Relaxed crystal structures

Y4CuTe3 (Cmmm), relaxed in r2SCAN:
{"group": "Cmmm", "cell": {"a": 8.855, "b": 12.207, "c": 4.167}, "sites": [["Y", "4g", 0.2794, 0, 0], ["Y", "4j", 0, 0.2653, 0.5], ["Cu", "2c", 0.5, 0, 0.5], ["Te", "2d", 0, 0, 0.5], ["Te", "4e", 0.25, 0.25, 0]]}

LiY2TlO (P4/mmm), relaxed in r2SCAN:
{"group": "P4/mmm", "cell": {"a": 4.769, "c": 4.271}, "sites": [["Li", "1a", 0, 0, 0], ["Y", "2e", 0, 0.5, 0.5], ["Tl", "1c", 0.5, 0.5, 0], ["O", "1b", 0, 0, 0.5]]}

Y3InTe2 (Immm), relaxed in r2SCAN:
{"group": "Immm", "cell": {"a": 4.265, "b": 6.197, "c": 13.49}, "sites": [["Y", "2a", 0, 0, 0], ["Y", "4i", 0, 0, 0.3383], ["In", "2d", 0.5, 0, 0.5], ["Te", "4j", 0.5, 0, 0.1695]]}

Y4Ga2O (Cmce), relaxed in r2SCAN:
{"group": "Cmce", "cell": {"a": 6.404, "b": 15.666, "c": 6.437}, "sites": [["O", "4a", 0, 0, 0], ["Y", "8e", 0.25, 0.0047, 0.25], ["Y", "8f", 0, 0.1754, 0.9794], ["Ga", "8f", 0, 0.3646, 0.0057]]}
